Relaxed structures from a DFT study of acetylacetone (enol) adsorbed on bare Ru(0001)

They can include metastable forms and reference structures, such as a clean host or a free molecule. Learned potentials proposed many of the starting structures, and made any amorphous part.

A slab (C5H8O2Ru64), relaxed in r2SCAN+rVV10 with the first 32 atoms held:
79
Lattice="10.788 0 0 -5.394 9.3427 0 0 0 27" pbc="T T F"
Ru 0 1.557 5
Ru 2.697 1.557 5
Ru 5.394 1.557 5
Ru 8.091 1.557 5
Ru -1.349 3.893 5
Ru 1.349 3.893 5
Ru 4.045 3.893 5
Ru 6.743 3.893 5
Ru -2.697 6.229 5
Ru 0 6.229 5
Ru 2.697 6.229 5
Ru 5.394 6.229 5
Ru -4.045 8.564 5
Ru -1.349 8.564 5
Ru 1.349 8.564 5
Ru 4.045 8.564 5
Ru 1.349 0.779 7.126
Ru 4.045 0.779 7.126
Ru 6.743 0.779 7.126
Ru 9.44 0.779 7.126
Ru 0 3.114 7.126
Ru 2.697 3.114 7.126
Ru 5.394 3.114 7.126
Ru 8.091 3.114 7.126
Ru -1.349 5.45 7.126
Ru 1.349 5.45 7.126
Ru 4.045 5.45 7.126
Ru 6.743 5.45 7.126
Ru -2.697 7.786 7.126
Ru 0 7.786 7.126
Ru 2.697 7.786 7.126
Ru 5.394 7.786 7.126
Ru 0.008 1.548 9.248
Ru 2.708 1.556 9.244
Ru 8.104 1.551 9.246
Ru -1.332 3.889 9.24
Ru 1.359 3.886 9.24
Ru 4.051 3.889 9.248
Ru -2.682 6.226 9.242
Ru 0.006 6.226 9.237
Ru 2.717 6.23 9.243
Ru 5.402 6.226 9.247
Ru -1.336 8.557 9.249
Ru 5.404 1.55 9.255
Ru 6.757 3.881 9.254
Ru -4.04 8.559 9.252
Ru 1.365 8.554 9.251
Ru 4.062 8.561 9.251
Ru 1.364 0.821 11.305
Ru 4.082 0.793 11.279
Ru 6.715 0.773 11.29
Ru 2.715 3.136 11.287
Ru 5.391 3.09 11.287
Ru 8.091 3.128 11.274
Ru 0.011 3.169 11.277
Ru -1.32 5.429 11.282
Ru 4.011 5.423 11.285
Ru 6.753 5.406 11.29
Ru 1.351 5.455 11.29
Ru -2.666 7.783 11.309
Ru 0.029 7.783 11.29
Ru 2.664 7.754 11.29
Ru 9.421 0.797 11.393
Ru 5.402 7.715 11.423
H 8.822 1.44 13.003
C -0.07 0.165 13.44
O 1.133 0.735 13.398
H 7.033 5.141 13.434
C 6.381 7.238 13.409
O -3.127 7.832 13.473
C 5.237 8.074 13.561
H -3.321 8.822 13.57
C 9.556 0.996 13.832
C 6.404 5.864 14
H 4.332 7.647 13.978
H 5.4 5.451 14.085
H -0.892 1.915 14.309
H 8.849 0.447 14.454
H 6.879 5.911 14.988

A slab (C5H8O2Ru64), relaxed in r2SCAN+rVV10 with the first 32 atoms held:
79
Lattice="10.788 0 0 -5.394 9.3427 0 0 0 27" pbc="T T F"
Ru 0 1.557 5
Ru 2.697 1.557 5
Ru 5.394 1.557 5
Ru 8.091 1.557 5
Ru -1.349 3.893 5
Ru 1.349 3.893 5
Ru 4.045 3.893 5
Ru 6.743 3.893 5
Ru -2.697 6.229 5
Ru 0 6.229 5
Ru 2.697 6.229 5
Ru 5.394 6.229 5
Ru -4.045 8.564 5
Ru -1.349 8.564 5
Ru 1.349 8.564 5
Ru 4.045 8.564 5
Ru 1.349 0.779 7.126
Ru 4.045 0.779 7.126
Ru 6.743 0.779 7.126
Ru 9.44 0.779 7.126
Ru 0 3.114 7.126
Ru 2.697 3.114 7.126
Ru 5.394 3.114 7.126
Ru 8.091 3.114 7.126
Ru -1.349 5.45 7.126
Ru 1.349 5.45 7.126
Ru 4.045 5.45 7.126
Ru 6.743 5.45 7.126
Ru -2.697 7.786 7.126
Ru 0 7.786 7.126
Ru 2.697 7.786 7.126
Ru 5.394 7.786 7.126
Ru 2.7 1.548 9.237
Ru 5.409 1.541 9.233
Ru 6.765 3.898 9.228
Ru 2.708 6.219 9.249
Ru 5.397 6.221 9.244
Ru -4.036 8.562 9.242
Ru -1.337 8.554 9.233
Ru 1.357 8.569 9.223
Ru 4.048 8.561 9.243
Ru 8.082 1.544 9.253
Ru 0.01 1.554 9.261
Ru -1.325 3.888 9.26
Ru 1.363 3.886 9.262
Ru 4.051 3.893 9.256
Ru -2.693 6.227 9.25
Ru 0.012 6.215 9.256
Ru 1.308 0.762 11.297
Ru 9.434 0.762 11.293
Ru 0.008 3.116 11.3
Ru 2.705 3.101 11.344
Ru 5.463 3.149 11.27
Ru 8.134 3.139 11.286
Ru -1.34 5.458 11.294
Ru 1.356 5.456 11.296
Ru 4.037 5.498 11.293
Ru 6.762 5.474 11.282
Ru 0.006 7.749 11.281
Ru -2.702 7.753 11.281
Ru 2.699 7.795 11.295
Ru 5.382 7.779 11.293
Ru 4.016 0.721 11.367
Ru 6.741 0.825 11.393
O 5.747 2.911 13.279
C 4.867 0.714 13.449
C 3.516 1.186 13.429
C 6.063 1.566 13.384
O 3.256 2.578 13.494
H 4.179 2.985 13.547
H 1.43 0.665 13.677
H -0.383 9.054 13.844
H -2.822 8.691 14.035
C 2.418 0.426 14.108
H 8.04 1.883 14.167
H 7.423 0.24 14.418
C 7.15 1.296 14.4
H 2.367 0.718 15.164
H 6.794 1.589 15.396

A slab (C5H8O2Ru64), relaxed in rev-vdW-DF2 with the first 32 atoms held:
79
Lattice="10.8452 0 0 -5.4226 9.3922 0 0 0 27.1431" pbc="T T F"
Ru 0 1.565 5.026
Ru 2.711 1.565 5.026
Ru 5.423 1.565 5.026
Ru 8.134 1.565 5.026
Ru -1.356 3.914 5.026
Ru 1.356 3.914 5.026
Ru 4.066 3.914 5.026
Ru 6.779 3.914 5.026
Ru -2.711 6.262 5.026
Ru 0 6.262 5.026
Ru 2.711 6.262 5.026
Ru 5.423 6.262 5.026
Ru -4.066 8.609 5.026
Ru -1.356 8.609 5.026
Ru 1.356 8.609 5.026
Ru 4.066 8.609 5.026
Ru 1.356 0.783 7.164
Ru 4.066 0.783 7.164
Ru 6.779 0.783 7.164
Ru 9.49 0.783 7.164
Ru 0 3.131 7.164
Ru 2.711 3.131 7.164
Ru 5.423 3.131 7.164
Ru 8.134 3.131 7.164
Ru -1.356 5.479 7.164
Ru 1.356 5.479 7.164
Ru 4.066 5.479 7.164
Ru 6.779 5.479 7.164
Ru -2.711 7.827 7.164
Ru 0 7.827 7.164
Ru 2.711 7.827 7.164
Ru 5.423 7.827 7.164
Ru 0.005 1.558 9.297
Ru 2.722 1.564 9.292
Ru 5.431 1.558 9.302
Ru 8.146 1.56 9.293
Ru -1.341 3.91 9.287
Ru 1.364 3.909 9.287
Ru 4.071 3.911 9.295
Ru 6.792 3.902 9.3
Ru -2.698 6.261 9.291
Ru 0.005 6.261 9.286
Ru 2.73 6.264 9.29
Ru 5.429 6.259 9.293
Ru -4.064 8.605 9.302
Ru -1.347 8.602 9.299
Ru 1.37 8.601 9.298
Ru 4.082 8.609 9.302
Ru 4.102 0.797 11.34
Ru 5.419 3.112 11.348
Ru 8.129 3.149 11.337
Ru 0.011 3.189 11.337
Ru 2.727 3.153 11.347
Ru 6.788 5.434 11.341
Ru -1.331 5.462 11.344
Ru 4.035 5.453 11.346
Ru 1.371 0.829 11.364
Ru 6.751 0.777 11.351
Ru 1.358 5.486 11.35
Ru -2.684 7.824 11.377
Ru 0.026 7.823 11.352
Ru 2.677 7.798 11.352
Ru 9.473 0.799 11.465
Ru 5.431 7.75 11.48
H 8.846 1.476 13.066
C -0.096 0.199 13.493
O 1.125 0.761 13.457
C 6.384 7.302 13.493
O -3.172 7.894 13.547
H 7.049 5.213 13.591
C 5.237 8.15 13.618
H -3.365 8.899 13.636
C 9.596 1.04 13.902
H 4.324 7.727 14.044
C 6.394 5.941 14.128
H 5.383 5.519 14.182
H -0.898 1.971 14.366
H 8.888 0.499 14.544
H 6.825 6.021 15.143

A slab (C5H8O2Ru64), relaxed in vdW-DF2 with the first 32 atoms held:
79
Lattice="11.1785 0 0 -5.5893 9.6809 0 0 0 27.9774" pbc="T T F"
Ru 0 1.613 5.181
Ru 2.795 1.613 5.181
Ru 5.589 1.613 5.181
Ru 8.384 1.613 5.181
Ru -1.398 4.034 5.181
Ru 1.398 4.034 5.181
Ru 4.191 4.034 5.181
Ru 6.987 4.034 5.181
Ru -2.795 6.455 5.181
Ru 0 6.455 5.181
Ru 2.795 6.455 5.181
Ru 5.589 6.455 5.181
Ru -4.191 8.874 5.181
Ru -1.398 8.874 5.181
Ru 1.398 8.874 5.181
Ru 4.191 8.874 5.181
Ru 1.398 0.807 7.384
Ru 4.191 0.807 7.384
Ru 6.987 0.807 7.384
Ru 9.782 0.807 7.384
Ru 0 3.227 7.384
Ru 2.795 3.227 7.384
Ru 5.589 3.227 7.384
Ru 8.384 3.227 7.384
Ru -1.398 5.647 7.384
Ru 1.398 5.647 7.384
Ru 4.191 5.647 7.384
Ru 6.987 5.647 7.384
Ru -2.795 8.068 7.384
Ru 0 8.068 7.384
Ru 2.795 8.068 7.384
Ru 5.589 8.068 7.384
Ru 0.011 1.602 9.579
Ru 2.803 1.611 9.587
Ru 5.594 1.606 9.58
Ru 8.395 1.611 9.581
Ru -1.382 4.033 9.578
Ru 1.41 4.029 9.567
Ru 4.199 4.031 9.583
Ru 6.998 4.021 9.579
Ru -2.783 6.451 9.576
Ru 0.008 6.451 9.573
Ru 2.814 6.455 9.57
Ru 5.597 6.474 9.594
Ru -4.202 8.865 9.61
Ru -1.387 8.865 9.592
Ru 1.405 8.864 9.586
Ru 4.207 8.864 9.554
Ru 4.238 0.823 11.692
Ru 6.989 0.804 11.7
Ru 9.741 0.803 11.679
Ru 1.418 0.855 11.731
Ru 5.593 3.209 11.696
Ru 8.404 3.216 11.689
Ru -0.006 3.26 11.683
Ru 2.824 3.259 11.693
Ru -1.372 5.629 11.692
Ru 1.403 5.641 11.701
Ru 4.168 5.638 11.698
Ru 6.994 5.594 11.671
Ru -2.759 8.045 11.725
Ru 0.036 8.059 11.701
Ru 2.788 8.056 11.696
Ru 5.622 8.012 11.965
O 1.315 0.88 13.994
C 6.501 7.651 13.988
O -3.281 8.079 14.008
H -3.287 9.062 14.138
C 5.487 8.657 14.238
H 7.051 5.565 14.294
C 0.176 0.373 14.372
H -0.752 2.286 14.734
H 5.372 5.951 14.71
C 6.395 6.327 14.728
H 4.555 8.306 14.663
H 9.381 0.893 15.127
C 10.403 1.272 15.136
H 6.709 6.473 15.769
H -0.431 1.318 16.176
